Relaxed point defects in LaTl3O6 (Ia-3)

Each is one defect in a periodic cell, named by the atoms that it adds and removes. Nearby atoms may have rearranged, and its site needn't be the most stable one. Unless it was free, the lattice is the bulk crystal's, which may come from another functional.

One La vacancy (La7O48Tl24, charge -3), relaxed in r2SCAN:
79
Lattice="0 0 -10.8223 0 10.8223 0 10.8223 0 0" pbc="T T T"
Tl 8.101 0.35 -10.802
Tl 8.16 5.742 -10.808
Tl 2.714 10.504 -10.792
Tl 2.732 4.98 -10.741
Tl 0.027 8.094 -10.468
Tl 5.337 2.684 -10.396
O 3.858 1.149 -9.72
O 1.11 3.852 -9.674
O 7.114 4.166 -9.691
O 1.667 6.664 -9.688
O 9.208 9.598 -9.663
O 9.657 1.606 -9.606
O 6.604 7.028 -9.609
O 4.286 9.128 -9.577
O 4.27 4.302 -9.263
O 6.673 1.132 -9.166
O 9.634 6.565 -9.185
O 1.222 9.653 -9.218
Tl 10.507 0.03 -8.116
Tl 4.987 0.082 -8.098
La 8.119 2.704 -8.117
Tl 0.433 5.326 -8.135
Tl 5.733 5.379 -8.12
La 2.709 8.116 -8.117
La 8.121 8.115 -8.117
O 9.567 4.277 -7.07
O 6.608 9.665 -7.052
O 1.148 1.106 -6.97
O 4.196 6.579 -7.017
O 1.133 7.102 -6.658
O 4.307 1.558 -6.562
O 6.582 3.803 -6.629
O 7.032 6.632 -6.571
O 9.638 9.204 -6.625
O 9.127 1.243 -6.544
O 1.559 4.26 -6.511
O 3.753 9.567 -6.548
Tl 0.081 2.724 -5.838
Tl 5.391 8.137 -5.766
Tl 2.687 0.427 -5.494
Tl 8.14 5.057 -5.433
Tl 2.705 5.727 -5.442
Tl 8.081 10.491 -5.428
Tl 5.383 2.697 -5.094
Tl 0.02 8.155 -5.082
O 9.188 6.648 -4.273
O 1.643 9.628 -4.253
O 7.034 1.21 -4.221
O 1.133 1.656 -4.156
O 9.669 3.776 -4.217
O 3.809 4.19 -4.245
O 4.252 7.028 -4.192
O 6.556 9.183 -4.177
O 6.637 4.247 -3.796
O 1.217 6.601 -3.793
O 9.59 9.679 -3.774
O 4.165 1.126 -3.715
Tl 0.356 0.02 -2.724
Tl 5.743 0.012 -2.667
La 2.708 2.705 -2.707
La 8.121 2.703 -2.706
Tl 5.062 5.387 -2.688
Tl 10.495 5.397 -2.746
La 2.709 8.115 -2.706
La 8.119 8.116 -2.707
O 1.251 4.283 -1.697
O 9.605 1.161 -1.618
O 6.65 6.552 -1.64
O 4.201 9.63 -1.619
O 4.284 3.75 -1.257
O 1.609 1.219 -1.167
O 6.571 1.632 -1.196
O 9.206 4.198 -1.193
O 3.777 6.601 -1.16
O 9.685 7.05 -1.236
O 1.167 9.205 -1.22
O 7.052 9.583 -1.14
Tl 0.034 2.71 -0.319
Tl 5.399 8.075 -0.33

One La vacancy (La7O48Tl24, charge -2, atomic moments summing to 0.9 μB), relaxed in r2SCAN:
79
Lattice="0 0 -10.8223 0 10.8223 0 10.8223 0 0" pbc="T T T"
Tl 8.103 0.343 -10.81
Tl 8.144 5.738 -10.81
Tl 2.696 10.513 -10.79
Tl 2.74 4.984 -10.744
Tl 0.018 8.095 -10.477
Tl 5.336 2.672 -10.399
O 3.812 1.176 -9.679
O 7.065 4.17 -9.685
O 1.662 6.651 -9.689
O 9.206 9.595 -9.665
O 9.645 1.612 -9.609
O 1.149 3.807 -9.646
O 6.582 7.023 -9.595
O 4.278 9.173 -9.58
O 6.658 1.132 -9.169
O 4.235 4.259 -9.215
O 9.628 6.553 -9.188
O 1.22 9.639 -9.21
Tl 0.43 5.328 -8.151
Tl 10.518 0.034 -8.132
Tl 4.992 0.079 -8.084
La 8.123 2.707 -8.12
Tl 5.721 5.375 -8.103
La 2.708 8.116 -8.117
La 8.122 8.114 -8.116
O 9.585 4.279 -7.064
O 1.18 1.15 -7.017
O 4.197 6.593 -7.024
O 6.615 9.677 -7.048
O 1.139 7.056 -6.654
O 9.174 1.241 -6.552
O 4.268 1.601 -6.588
O 6.597 3.794 -6.627
O 1.607 4.231 -6.554
O 7.034 6.634 -6.569
O 9.66 9.21 -6.639
O 3.757 9.58 -6.546
Tl 0.08 2.737 -5.833
Tl 5.4 8.136 -5.758
Tl 2.676 0.423 -5.491
Tl 8.138 5.064 -5.425
Tl 2.721 5.718 -5.445
Tl 8.098 10.495 -5.425
Tl 5.381 2.713 -5.103
Tl 0.018 8.14 -5.087
O 9.199 6.647 -4.27
O 1.64 9.622 -4.265
O 7.031 1.224 -4.24
O 1.134 1.652 -4.169
O 9.68 3.777 -4.211
O 3.801 4.192 -4.232
O 4.254 7.031 -4.189
O 6.56 9.194 -4.177
O 4.171 1.133 -3.758
O 6.638 4.249 -3.793
O 1.231 6.58 -3.8
O 9.591 9.675 -3.785
Tl 0.349 0.012 -2.724
Tl 5.74 0.009 -2.682
La 2.71 2.704 -2.706
La 8.118 2.704 -2.704
Tl 5.069 5.396 -2.69
Tl 10.5 5.398 -2.731
La 2.707 8.114 -2.705
La 8.12 8.115 -2.708
O 1.247 4.275 -1.657
O 9.602 1.16 -1.62
O 6.65 6.556 -1.629
O 4.187 9.65 -1.614
O 1.618 1.217 -1.181
O 6.558 1.629 -1.199
O 4.284 3.757 -1.242
O 9.21 4.186 -1.172
O 9.68 7.038 -1.237
O 1.163 9.201 -1.223
O 3.778 6.607 -1.147
O 7.043 9.583 -1.144
Tl 0.039 2.696 -0.31
Tl 5.4 8.091 -0.326

One Tl vacancy (La8O48Tl23, charge -3), relaxed in r2SCAN:
79
Lattice="0 0 -10.8223 0 10.8223 0 10.8223 0 0" pbc="T T T"
Tl 2.753 5.2 -10.784
Tl 8.174 5.725 -10.769
O 3.502 1.618 -10.486
Tl 5.489 2.715 -10.524
Tl 0.127 8.102 -10.475
O 4.049 9.04 -9.721
O 9.273 9.635 -9.74
O 1.185 3.837 -9.59
O 7.127 4.183 -9.611
O 6.538 7.015 -9.604
O 9.711 1.692 -9.519
O 1.726 6.707 -9.54
O 6.695 1.249 -9.391
O 9.624 6.623 -9.17
O 1.274 9.708 -9.175
O 4.206 4.239 -9.148
La 2.794 2.504 -8.33
La 8.019 8.264 -8.239
Tl 10.501 0 -8.119
Tl 0.375 5.41 -8.117
Tl 5.773 5.41 -8.117
La 8.018 2.556 -7.995
La 2.793 8.318 -7.906
O 1.277 1.11 -7.061
O 9.623 4.196 -7.061
O 4.207 6.584 -7.085
O 6.695 9.575 -6.847
O 1.728 4.113 -6.698
O 9.714 9.13 -6.72
O 6.538 3.807 -6.629
O 7.126 6.638 -6.622
O 1.188 6.979 -6.643
O 9.275 1.188 -6.493
O 4.046 1.788 -6.512
Tl 0.129 2.719 -5.758
O 3.503 9.207 -5.755
Tl 5.486 8.107 -5.713
Tl 8.174 5.094 -5.467
Tl 2.753 5.622 -5.451
Tl 8.083 10.428 -5.398
Tl 2.716 0.415 -5.337
Tl 10.781 8.077 -5.119
Tl 5.31 2.753 -5.048
O 7.004 1.25 -4.351
O 4.36 6.844 -4.251
O 9.751 3.846 -4.215
O 9.209 6.664 -4.236
O 1.33 9.706 -4.247
O 1.232 1.737 -4.107
O 3.674 4.083 -4.112
O 6.519 9.114 -4.003
O 6.64 4.289 -3.835
O 1.293 6.587 -3.813
O 9.434 9.692 -3.784
O 4.178 1.142 -3.687
La 2.844 8.29 -3.078
La 8.137 2.72 -2.832
Tl 0.216 -0.001 -2.706
Tl 5.804 -0.001 -2.708
Tl 5.058 5.411 -2.706
Tl 10.597 5.412 -2.706
La 8.133 8.096 -2.589
La 2.844 2.531 -2.332
O 4.182 9.679 -1.727
O 9.439 1.134 -1.627
O 1.292 4.237 -1.595
O 6.64 6.53 -1.579
O 6.523 1.704 -1.412
O 3.677 6.742 -1.296
O 1.233 9.086 -1.303
O 1.332 1.113 -1.166
O 4.361 3.976 -1.162
O 9.207 4.159 -1.187
O 9.749 6.98 -1.197
O 7.008 9.57 -1.065
Tl 5.313 8.071 -0.362
Tl 10.779 2.745 -0.296
Tl 2.718 10.405 -0.076
Tl 8.082 0.394 -0.017

One interstitial O atom (La8O49Tl24, charge -2), loosely relaxed in r2SCAN:
81
Lattice="0 0 -10.8223 0 10.8223 0 10.8223 0 0" pbc="T T T"
Tl 2.741 5.067 -10.813
Tl 8.14 5.654 -10.798
Tl 5.502 2.732 -10.538
Tl 0.031 8.06 -10.518
O 9.239 9.521 -10.001
O 3.711 1.196 -9.714
O 1.634 6.647 -9.708
O 9.638 1.707 -9.633
O 1.124 3.829 -9.586
O 7.131 4.11 -9.563
O 6.61 7.005 -9.611
O 4.266 9.167 -9.622
O 6.51 1.23 -9.269
O 4.19 4.251 -9.219
O 9.576 6.628 -9.194
O 1.266 9.638 -9.208
La 2.667 2.671 -8.187
La 8.104 8.36 -8.207
Tl 10.507 10.75 -8.249
Tl 4.995 0 -8.139
Tl 0.294 5.428 -8.133
Tl 5.835 5.378 -8.13
La 2.756 8.064 -8.118
La 8.124 2.493 -7.877
O 8.438 0.119 -7.69
O 1.088 1.178 -7.08
O 9.582 4.264 -7.09
O 4.231 6.498 -7.032
O 6.364 9.506 -7.025
O 4.21 1.633 -6.676
O 7.132 6.65 -6.667
O 1.234 6.931 -6.661
O 6.521 3.778 -6.631
O 9.785 8.986 -6.638
O 3.591 9.613 -6.585
O 1.672 4.117 -6.549
Tl 0.059 2.8 -5.715
Tl 5.438 8.041 -5.727
O 8.944 1.828 -5.519
Tl 8.15 10.51 -5.494
Tl 2.62 0.343 -5.428
Tl 8.159 5.154 -5.441
Tl 2.738 5.705 -5.428
Tl 5.353 2.692 -5.08
Tl 0.008 8.039 -5.067
O 6.76 1.099 -4.278
O 1.179 1.641 -4.171
O 9.804 4.05 -4.168
O 3.814 4.18 -4.229
O 9.123 6.763 -4.23
O 4.308 6.992 -4.189
O 6.624 9.126 -4.181
O 1.587 9.574 -4.217
O 4.041 1.13 -3.781
O 6.713 4.209 -3.81
O 1.243 6.555 -3.809
O 9.565 9.768 -3.808
La 8.293 2.523 -3.094
La 2.698 2.703 -2.66
Tl 5.191 5.372 -2.707
Tl 10.458 5.462 -2.661
La 2.735 8.085 -2.738
Tl 0.354 10.816 -2.711
Tl 5.689 10.815 -2.711
La 8.174 8.241 -2.632
O 9.613 1.155 -1.667
O 4.155 9.66 -1.651
O 1.249 4.298 -1.582
O 6.692 6.568 -1.64
O 6.67 1.672 -1.346
O 1.182 9.154 -1.252
O 4.328 3.777 -1.236
O 9.116 4.105 -1.247
O 3.828 6.619 -1.17
O 9.686 6.959 -1.232
O 1.588 1.229 -1.141
O 6.945 9.627 -1.102
Tl 10.746 2.777 -0.359
Tl 5.435 8.083 -0.344
Tl 8.101 0.431 -0.032
Tl 2.69 10.459 -0.033

One interstitial O atom (La8O49Tl24, charge -1, atomic moments summing to 0.9 μB), loosely relaxed in r2SCAN:
81
Lattice="0 0 -10.8223 0 10.8223 0 10.8223 0 0" pbc="T T T"
Tl 2.747 5.056 -10.818
Tl 8.135 5.647 -10.816
Tl 5.517 2.718 -10.514
Tl 0.061 8.04 -10.533
O 9.311 9.54 -9.978
O 3.837 1.222 -9.714
O 1.641 6.625 -9.687
O 9.673 1.703 -9.631
O 1.141 3.814 -9.603
O 7.12 4.084 -9.578
O 6.594 6.982 -9.616
O 4.288 9.168 -9.594
O 6.638 1.088 -9.196
O 4.213 4.226 -9.21
O 9.575 6.628 -9.2
O 1.316 9.635 -9.236
Tl 10.523 10.787 -8.347
La 2.669 2.661 -8.197
La 8.083 8.34 -8.242
Tl 0.296 5.428 -8.145
Tl 5.812 5.376 -8.117
La 2.748 8.062 -8.103
Tl 5.019 10.795 -8.088
La 8.146 2.547 -7.881
O 8.295 0.123 -7.81
O 1.062 1.172 -7.103
O 9.604 4.265 -7.082
O 4.197 6.491 -7.016
O 6.405 9.483 -6.944
O 4.193 1.622 -6.662
O 7.123 6.659 -6.674
O 1.132 7.013 -6.655
O 9.727 9.227 -6.687
O 6.516 3.787 -6.621
O 1.671 4.159 -6.589
O 3.627 9.602 -6.562
Tl 0.058 2.793 -5.724
Tl 5.421 8.024 -5.7
O 8.935 1.762 -5.592
Tl 2.619 0.344 -5.425
Tl 8.141 5.164 -5.441
Tl 2.702 5.721 -5.413
Tl 8.068 10.495 -5.45
Tl 5.333 2.703 -5.066
Tl 10.796 8.129 -5.098
O 9.142 6.782 -4.278
O 6.755 1.113 -4.249
O 1.166 1.647 -4.172
O 9.781 4.034 -4.197
O 3.785 4.171 -4.228
O 4.292 6.983 -4.176
O 1.588 9.582 -4.232
O 6.591 9.125 -4.132
O 4.044 1.117 -3.765
O 6.702 4.208 -3.802
O 1.23 6.563 -3.822
O 9.573 9.734 -3.815
La 8.287 2.531 -3.092
Tl 5.17 5.364 -2.698
Tl 10.464 5.46 -2.693
La 2.714 8.075 -2.735
Tl 0.365 10.808 -2.705
Tl 5.684 10.812 -2.682
La 2.702 2.698 -2.644
La 8.171 8.212 -2.623
O 9.627 1.159 -1.674
O 1.24 4.301 -1.603
O 6.687 6.56 -1.64
O 4.16 9.64 -1.629
O 6.668 1.678 -1.288
O 9.123 4.113 -1.263
O 1.181 9.161 -1.262
O 4.319 3.78 -1.229
O 3.819 6.618 -1.164
O 9.695 6.952 -1.236
O 1.614 1.226 -1.102
O 6.969 9.62 -1.092
Tl 10.762 2.784 -0.375
Tl 5.426 8.075 -0.346
Tl 8.144 0.412 -0.053
Tl 2.738 10.466 -0.02

One interstitial La atom (La9O48Tl24, charge +3), relaxed in r2SCAN:
81
Lattice="0 0 -10.8223 0 10.8223 0 10.8223 0 0" pbc="T T T"
Tl 7.944 0.386 -10.78
Tl 2.788 4.973 -10.784
Tl 5.602 2.933 -10.563
Tl 0.049 7.935 -10.429
La 0.559 0.555 -10.266
O 9.484 1.952 -9.774
O 1.365 3.395 -9.763
O 4.452 9.2 -9.723
O 9.293 9.946 -9.66
O 7.197 4.186 -9.577
O 1.605 6.394 -9.56
O 6.556 6.987 -9.621
O 3.403 1.063 -9.461
O 6.402 1.26 -9.224
O 4.32 4.265 -9.213
O 9.577 6.652 -9.182
O 1.057 9.478 -8.871
La 2.846 8.08 -8.299
La 8.007 8.323 -8.324
Tl 5.86 5.412 -8.062
Tl 4.976 0.041 -8.041
La 8.085 2.524 -7.987
La 2.843 2.844 -7.981
Tl 0.265 5.598 -7.884
O 1.079 1.354 -7.404
Tl 10.72 10.458 -7.27
O 9.567 4.232 -7.099
O 6.588 9.722 -7.055
O 4.239 6.568 -7.026
O 6.572 3.796 -6.595
O 1.613 4.319 -6.554
O 7.105 6.721 -6.645
O 1.255 7.197 -6.636
O 9.511 8.893 -6.553
O 3.725 9.565 -6.591
O 4.271 1.613 -6.506
O 9.206 1.097 -6.386
Tl 0.043 2.781 -5.847
Tl 5.405 8.051 -5.736
Tl 8.054 5.089 -5.424
Tl 2.765 5.859 -5.408
Tl 7.992 10.388 -5.39
Tl 2.932 0.267 -5.232
Tl 5.419 2.762 -4.969
Tl 0 8.021 -5.007
O 1.262 1.603 -4.418
O 6.995 1.203 -4.267
O 3.8 4.234 -4.256
O 9.13 6.617 -4.263
O 9.723 3.769 -4.239
O 6.565 9.127 -4.206
O 1.639 9.576 -4.174
O 4.182 7.102 -4.104
O 1.207 6.556 -3.83
O 9.594 9.67 -3.836
O 6.725 4.178 -3.731
O 4.189 1.249 -3.63
Tl 0.394 0.045 -2.884
La 8.327 2.501 -2.817
Tl 5.093 5.404 -2.779
Tl 10.391 5.434 -2.838
Tl 5.818 10.818 -2.803
La 2.532 2.838 -2.739
La 8.167 8.165 -2.658
La 2.505 8.009 -2.502
O 4.275 9.51 -1.928
O 6.618 6.561 -1.703
O 1.102 4.442 -1.624
O 9.944 1.156 -1.535
O 1.953 1.046 -1.343
O 6.654 1.627 -1.252
O 4.245 3.729 -1.261
O 8.899 4.269 -1.316
O 9.67 6.984 -1.227
O 3.767 6.588 -1.102
O 6.99 9.583 -1.147
O 1.166 9.284 -0.875
Tl 5.437 7.984 -0.436
Tl 3.558 10.713 -0.359
Tl 10.465 3.551 -0.112
Tl 8.025 5.815 -0.006

One interstitial Tl atom (La8O48Tl25, charge +3), relaxed in r2SCAN:
81
Lattice="0 0 -10.8223 0 10.8223 0 10.8223 0 0" pbc="T T T"
Tl 7.618 0.134 -10.774
Tl 2.856 5.151 -10.724
Tl 0.053 7.608 -10.691
Tl 5.512 2.838 -10.423
O 9.113 9.613 -9.974
O 1.764 6.748 -9.652
O 6.547 6.979 -9.685
O 9.945 1.709 -9.628
O 7.12 4.13 -9.614
O 4.357 9.284 -9.644
O 4.023 1.374 -9.544
O 1.277 4.009 -9.449
O 9.643 6.457 -9.291
O 6.757 1.158 -9.057
O 4.261 4.344 -9.108
O 1.2 9.966 -9.105
La 8.146 8.11 -8.298
La 8.289 2.678 -8.108
La 2.769 2.764 -8.058
Tl 5.792 5.439 -8.05
La 2.705 8.296 -8.14
Tl 5.154 0.098 -7.966
Tl 0.403 5.507 -7.986
Tl 10.689 10.775 -7.609
O 6.697 9.616 -7.125
O 9.686 4.267 -6.98
O 4.159 6.667 -7.049
O 1.377 1.281 -6.805
O 9.656 9.059 -6.754
O 6.664 3.775 -6.661
O 7.051 6.662 -6.669
O 1.203 7.117 -6.695
O 4.345 1.717 -6.561
O 3.847 9.685 -6.552
O 9.289 1.182 -6.455
O 1.72 4.261 -6.482
Tl 5.385 8.05 -5.796
Tl 0.103 2.86 -5.669
Tl 7.984 10.418 -5.51
Tl 8.053 5.031 -5.442
Tl 2.77 5.795 -5.384
Tl 2.841 0.405 -5.314
Tl 10.724 7.966 -5.155
Tl 5.438 2.773 -5.028
O 1.535 9.643 -4.368
O 6.977 1.138 -4.273
O 9.106 6.565 -4.347
O 6.48 9.106 -4.265
O 3.771 4.161 -4.158
O 4.159 7.048 -4.163
O 1.167 1.769 -4.069
O 9.62 3.709 -4.13
O 9.447 9.546 -4.015
O 6.664 4.16 -3.777
O 1.138 6.556 -3.844
O 4.128 1.205 -3.7
Tl 0.137 0.052 -3.214
Tl 5.673 10.725 -2.858
Tl 10.423 5.317 -2.84
Tl 5.028 5.384 -2.774
La 8.055 8.056 -2.768
La 8.115 2.53 -2.686
La 2.534 8.145 -2.716
La 2.68 2.712 -2.526
O 4.074 9.658 -1.769
O 9.634 0.872 -1.714
O 6.559 6.479 -1.716
O 1.177 4.362 -1.533
O 9.543 6.807 -1.378
O 6.807 9.449 -1.281
O 6.468 1.537 -1.181
O 9.054 4.072 -1.169
O 3.7 6.692 -1.208
O 0.876 9.107 -1.194
O 4.277 3.843 -1.14
O 1.716 1.197 -0.861
Tl 5.312 7.984 -0.404
Tl 10.764 3.21 -0.133
Tl 7.962 5.67 -0.1
Tl 3.213 10.688 -0.052
Tl 0.004 10.821 0

One interstitial Tl atom (La8O48Tl25, charge +1), relaxed in r2SCAN:
81
Lattice="0 0 -10.8223 0 10.8223 0 10.8223 0 0" pbc="T T T"
Tl 3.141 10.693 -10.773
Tl 2.842 5.207 -10.743
Tl 10.77 7.684 -10.692
Tl 5.497 2.84 -10.48
O 9.204 9.391 -10.125
O 1.727 6.897 -9.784
O 6.551 6.935 -9.665
O 4.111 1.369 -9.556
O 7.049 4.1 -9.604
O 4.424 9.258 -9.573
O 1.267 4.106 -9.456
O 10.131 1.615 -9.391
O 9.568 6.395 -9.259
O 1.431 10.124 -9.207
O 6.904 1.035 -9.092
O 4.189 4.334 -9.098
La 8.135 8.116 -8.299
La 2.696 2.694 -8.127
La 8.3 2.686 -8.121
Tl 5.759 5.415 -8.05
La 2.704 8.296 -8.137
Tl 5.209 0.081 -7.984
Tl 0.345 5.495 -7.985
Tl 10.693 0.05 -7.683
O 4.16 6.676 -7.054
O 6.72 9.6 -7.048
O 9.669 4.263 -6.938
O 9.784 9.091 -6.902
O 1.369 1.266 -6.713
O 6.68 3.768 -6.662
O 7.055 6.66 -6.675
O 1.219 7.048 -6.723
O 4.335 1.726 -6.635
O 3.886 9.666 -6.56
O 1.725 4.189 -6.491
O 9.258 1.25 -6.4
Tl 5.406 8.051 -5.761
Tl 0.084 2.841 -5.615
Tl 7.982 10.479 -5.497
Tl 8.055 5.063 -5.417
Tl 2.77 5.76 -5.408
Tl 2.843 0.344 -5.328
Tl 10.74 7.983 -5.21
Tl 5.417 2.772 -5.065
O 1.565 9.575 -4.424
O 6.937 1.155 -4.265
O 9.099 6.634 -4.335
O 4.145 7.054 -4.163
O 6.487 9.097 -4.19
O 9.605 3.775 -4.102
O 3.769 4.162 -4.15
O 9.455 9.558 -4.11
O 1.037 1.733 -3.922
O 1.156 6.56 -3.886
O 4.103 1.221 -3.777
O 6.664 4.146 -3.772
Tl 0.131 10.773 -3.139
Tl 10.478 5.328 -2.84
Tl 5.065 5.407 -2.775
Tl 5.615 10.742 -2.841
La 8.121 2.526 -2.689
La 2.525 8.138 -2.705
La 8.127 8.128 -2.699
La 2.688 2.705 -2.527
O 6.635 6.488 -1.726
O 3.923 9.785 -1.732
O 9.398 0.703 -1.615
O 1.255 4.428 -1.567
O 9.557 6.715 -1.369
O 0.694 9.209 -1.432
O 6.402 1.564 -1.252
O 6.715 9.455 -1.269
O 4.273 3.887 -1.161
O 3.774 6.723 -1.221
O 9.094 3.924 -1.039
O 1.622 1.432 -0.699
Tl 5.328 7.984 -0.347
Tl 7.685 0.129 -0.053
Tl 0.053 3.138 -0.134
Tl 7.982 5.615 -0.082
Tl 0.002 0 0

One interstitial Tl atom (La8O48Tl25, charge +2, atomic moments summing to 0.8 μB), relaxed in r2SCAN:
81
Lattice="0 0 -10.8223 0 10.8223 0 10.8223 0 0" pbc="T T T"
Tl 7.649 0.125 -10.811
Tl 2.849 5.166 -10.738
Tl 0.015 7.643 -10.7
Tl 5.507 2.835 -10.445
O 9.144 9.539 -10.016
O 1.741 6.787 -9.697
O 6.547 6.967 -9.663
O 7.103 4.114 -9.615
O 4.374 9.281 -9.619
O 4.039 1.383 -9.547
O 10.002 1.678 -9.547
O 1.276 4.029 -9.441
O 9.618 6.442 -9.286
O 6.792 1.116 -9.081
O 4.243 4.348 -9.125
O 1.283 10.017 -9.14
La 8.149 8.111 -8.288
La 8.282 2.671 -8.112
La 2.766 2.764 -8.06
Tl 5.783 5.436 -8.051
La 2.705 8.286 -8.146
Tl 5.167 0.085 -7.975
Tl 0.381 5.5 -7.991
Tl 10.697 10.812 -7.645
O 6.711 9.616 -7.106
O 9.665 4.268 -6.97
O 4.151 6.652 -7.045
O 1.385 1.277 -6.788
O 9.699 9.082 -6.79
O 6.651 3.778 -6.672
O 7.048 6.67 -6.653
O 1.204 7.098 -6.71
O 4.348 1.699 -6.58
O 3.858 9.663 -6.55
O 1.702 4.241 -6.476
O 9.285 1.207 -6.439
Tl 5.388 8.05 -5.786
Tl 0.088 2.85 -5.655
Tl 7.989 10.442 -5.505
Tl 8.053 5.039 -5.438
Tl 2.771 5.785 -5.388
Tl 2.836 0.382 -5.319
Tl 10.738 7.975 -5.169
Tl 5.435 2.774 -5.039
O 9.123 6.583 -4.351
O 1.539 9.617 -4.384
O 6.966 1.162 -4.274
O 3.775 4.152 -4.172
O 4.173 7.044 -4.153
O 6.476 9.125 -4.246
O 9.62 3.726 -4.115
O 1.124 1.742 -4.033
O 9.439 9.547 -4.034
O 1.161 6.555 -3.854
O 6.673 4.173 -3.781
O 4.113 1.206 -3.719
Tl 0.127 0.013 -3.179
Tl 10.445 5.322 -2.835
Tl 5.039 5.387 -2.773
La 8.056 8.057 -2.768
Tl 5.658 10.739 -2.85
La 8.116 2.54 -2.678
La 2.544 8.152 -2.713
La 2.675 2.708 -2.536
O 9.547 0.813 -1.681
O 6.579 6.475 -1.699
O 4.036 9.704 -1.743
O 1.205 4.378 -1.539
O 9.546 6.791 -1.386
O 0.823 9.141 -1.275
O 6.788 9.44 -1.279
O 6.45 1.541 -1.206
O 4.277 3.855 -1.162
O 3.719 6.709 -1.208
O 9.08 4.035 -1.126
O 1.681 1.278 -0.811
Tl 5.318 7.988 -0.381
Tl 10.806 3.176 -0.127
Tl 7.973 5.656 -0.086
Tl 3.177 10.697 -0.014
Tl 0.002 10.821 0

O in place of one La atom (La7O49Tl24, charge +1, atomic moments summing to 1.7 μB), loosely relaxed in r2SCAN:
80
Lattice="0 0 -10.8223 0 10.8223 0 10.8223 0 0" pbc="T T T"
Tl 8.031 5.738 -10.788
Tl 2.679 10.526 -10.769
Tl 10.801 8.138 -10.532
Tl 5.291 2.528 -10.441
O 1.109 3.866 -9.796
O 1.565 6.706 -9.734
O 9.259 9.571 -9.666
O 3.844 1.127 -9.59
O 9.661 1.588 -9.592
O 6.686 4.161 -9.583
O 6.595 7.025 -9.559
O 4.213 9.072 -9.627
O 6.718 1.108 -9.21
O 9.496 6.477 -9.201
O 1.261 9.656 -9.189
O 3.845 4.165 -8.793
Tl 0.34 5.322 -8.326
Tl 10.541 0.02 -8.156
La 8.128 2.73 -8.189
Tl 5.061 10.759 -8.188
La 2.675 8.067 -8.117
La 8.179 8.124 -8.089
Tl 5.833 5.462 -8
O 3.118 3.42 -7.907
O 2.285 4.143 -7.153
O 9.819 4.152 -7.058
O 6.597 9.641 -7.055
O 1.124 1.213 -6.985
O 4.304 6.621 -7.025
O 9.049 1.162 -6.64
O 4.387 1.584 -6.592
O 6.671 3.799 -6.575
O 1.236 6.725 -6.633
O 9.783 9.126 -6.634
O 3.725 9.619 -6.607
O 7.152 6.648 -6.481
Tl 10.71 2.524 -5.752
Tl 5.427 8.184 -5.743
Tl 2.566 0.359 -5.548
Tl 8.194 5.051 -5.4
Tl 2.795 5.832 -5.355
Tl 8.108 10.489 -5.395
Tl 0.045 8.067 -5.085
Tl 5.463 2.776 -5.023
O 3.702 4.229 -4.262
O 1.6 9.578 -4.32
O 7.046 1.265 -4.213
O 9.605 3.725 -4.238
O 9.258 6.591 -4.21
O 4.325 7.095 -4.162
O 6.592 9.249 -4.194
O 1.122 1.615 -4.132
O 4.172 1.155 -3.99
O 1.264 6.641 -3.782
O 9.557 9.691 -3.779
O 6.557 4.296 -3.705
Tl 5.751 0.026 -2.74
La 2.744 2.631 -2.713
Tl 10.485 5.434 -2.713
La 8.123 8.118 -2.698
La 2.744 8.226 -2.721
Tl 0.312 10.81 -2.713
La 8.079 2.743 -2.626
Tl 5.026 5.427 -2.632
O 1.149 4.178 -1.831
O 9.587 1.169 -1.598
O 6.588 6.615 -1.567
O 4.208 9.758 -1.634
O 6.488 1.609 -1.263
O 9.689 7.05 -1.258
O 1.635 1.229 -1.159
O 3.709 6.591 -1.187
O 1.165 9.252 -1.238
O 4.163 3.771 -1.063
O 7.07 9.569 -1.125
O 9.089 4.19 -1.04
Tl 0.006 2.636 -0.34
Tl 5.422 8.131 -0.324
Tl 2.51 5.059 -0.138
Tl 8.12 0.304 -0.001

O in place of one La atom (La7O49Tl24, charge -1), loosely relaxed in r2SCAN:
80
Lattice="0 0 -10.8223 0 10.8223 0 10.8223 0 0" pbc="T T T"
Tl 2.748 5.001 -10.77
Tl 2.677 10.535 -10.803
Tl 0.012 8.104 -10.513
Tl 5.322 2.697 -10.403
O 3.865 1.132 -9.663
O 1.169 3.852 -9.673
O 7.13 4.173 -9.719
O 1.678 6.713 -9.709
O 9.179 9.603 -9.68
O 9.677 1.621 -9.629
O 6.599 7.055 -9.612
O 4.181 9.051 -9.622
O 4.315 4.366 -9.311
O 1.201 9.651 -9.252
O 6.686 1.156 -9.165
O 9.615 6.559 -9.237
Tl 0.413 5.316 -8.272
Tl 5.047 10.758 -8.289
La 8.152 2.751 -8.175
Tl 10.448 10.819 -8.194
Tl 5.74 5.405 -8.126
La 8.146 8.076 -8.121
La 2.625 8.154 -8.074
O 3.036 3.226 -7.161
O 6.578 9.619 -7.113
O 1.023 1.044 -6.952
O 9.764 4.209 -7.047
O 4.197 6.667 -7.014
O 1.181 6.751 -6.681
O 9.72 9.089 -6.651
O 3.787 9.811 -6.659
O 9.013 1.153 -6.615
O 6.59 3.717 -6.628
O 7.044 6.542 -6.616
O 3.696 2.206 -6.436
O 1.993 3.842 -6.394
Tl 10.761 2.542 -5.791
Tl 5.408 8.169 -5.792
Tl 2.523 0.34 -5.473
Tl 8.162 5.019 -5.44
Tl 2.807 5.791 -5.389
Tl 8.077 10.479 -5.413
Tl 0.003 8.032 -5.111
Tl 5.424 2.784 -5.013
O 1.607 9.462 -4.354
O 9.212 6.593 -4.266
O 6.989 1.258 -4.21
O 9.666 3.695 -4.248
O 3.853 4.3 -4.172
O 4.304 7.156 -4.18
O 6.605 9.231 -4.25
O 1.079 1.542 -4.107
O 4.153 1.105 -3.922
O 6.691 4.318 -3.775
O 1.235 6.556 -3.82
O 9.556 9.681 -3.789
La 2.713 2.678 -2.756
Tl 5.714 0.027 -2.708
Tl 10.512 5.375 -2.733
La 2.701 8.123 -2.691
La 8.12 8.116 -2.722
Tl 0.288 10.795 -2.696
La 8.088 2.721 -2.648
Tl 5.087 5.412 -2.644
O 1.261 4.234 -1.712
O 9.573 1.163 -1.608
O 6.653 6.57 -1.625
O 4.169 9.697 -1.645
O 4.262 3.703 -1.277
O 9.694 7.068 -1.268
O 1.141 9.245 -1.257
O 1.624 1.251 -1.159
O 6.526 1.616 -1.192
O 9.245 4.217 -1.202
O 3.783 6.596 -1.178
O 7.021 9.575 -1.173
Tl 0.053 2.701 -0.332
Tl 5.396 8.085 -0.343
Tl 8.082 0.345 -0.014
Tl 8.146 5.76 -0.014
